Relaxed crystal structures

CsNbSe2 (P63/mmc), relaxed in r2SCAN+rVV10:
{"group": "P6_3/mmc", "cell": {"a": 3.642, "c": 17.444}, "sites": [["Cs", "2a", 0, 0, 0], ["Nb", "2b", 0, 0, 0.25], ["Se", "4f", "1/3", "2/3", 0.1578]]}

RbNbSe2 (P63/mmc), relaxed in r2SCAN+rVV10:
{"group": "P6_3/mmc", "cell": {"a": 3.629, "c": 16.599}, "sites": [["Rb", "2a", 0, 0, 0], ["Nb", "2d", "1/3", "2/3", 0.75], ["Se", "4f", "1/3", "2/3", 0.1531]]}

NaTaSe2 (P-6m2), relaxed in r2SCAN+rVV10:
{"group": "P-6m2", "cell": {"a": 3.517, "c": 7.49}, "sites": [["Ta", "1a", 0, 0, 0], ["Na", "1f", "2/3", "1/3", 0.5], ["Se", "2h", "1/3", "2/3", 0.2198]]}

NaTaSe2 (R3m), relaxed in r2SCAN+rVV10:
{"group": "R3m", "cell": {"a": 3.523, "c": 22.194}, "sites": [["Ta", "3a", 0, 0, 0], ["Na", "3a", 0, 0, 0.1666], ["Se", "3a", 0, 0, 0.7406], ["Se", "3a", 0, 0, 0.5926]]}
